Relaxed crystal structures

LiMnBO3 (Cc), relaxed in r2SCAN+U:
{"group": "Cc", "cell": {"a": 8.779, "b": 5.115, "c": 5.531, "beta": 86.76}, "sites": [["Li", "4a", 0.667, 0.1584, 0.11], ["Mn", "4a", 0.3333, 0.1679, 0.1107], ["B", "4a", 0.0089, 0.1609, 0.0006], ["O", "4a", 0.0153, 0.897, 0.0241], ["O", "4a", 0.1391, 0.313, -0.0201], ["O", "4a", 0.8666, 0.2889, -0.0124]]}

BeMnSiO4 (P21), relaxed in r2SCAN+U:
{"group": "P2_1", "cell": {"a": 4.97, "b": 4.667, "c": 6.544, "beta": 88.02}, "sites": [["Mn", "2a", 0.2903, 0.065, 0.9846], ["Be", "2a", 0.3419, 0.0975, 0.4946], ["Si", "2a", 0.8186, 0.1024, 0.7144], ["O", "2a", 0.7163, 0.0084, 0.9473], ["O", "2a", 0.6328, -0.0543, 0.5474], ["O", "2a", 0.138, 0.0348, 0.6929], ["O", "2a", 0.2396, 0.9455, 0.2906]]}

MnB2O4 (P21), relaxed in r2SCAN+U:
{"group": "P2_1", "cell": {"a": 4.488, "b": 4.242, "c": 6.471, "beta": 88.15}, "sites": [["Mn", "2a", 0.2616, 0.03, 0.985], ["B", "2a", 0.33, 0.0781, 0.495], ["B", "2a", 0.8198, 0.0967, 0.7054], ["O", "2a", 0.7438, 0.015, 0.9229], ["O", "2a", 0.6271, 0.9299, 0.5504], ["O", "2a", 0.1338, 0.0247, 0.6723], ["O", "2a", 0.2423, 0.932, 0.3094]]}
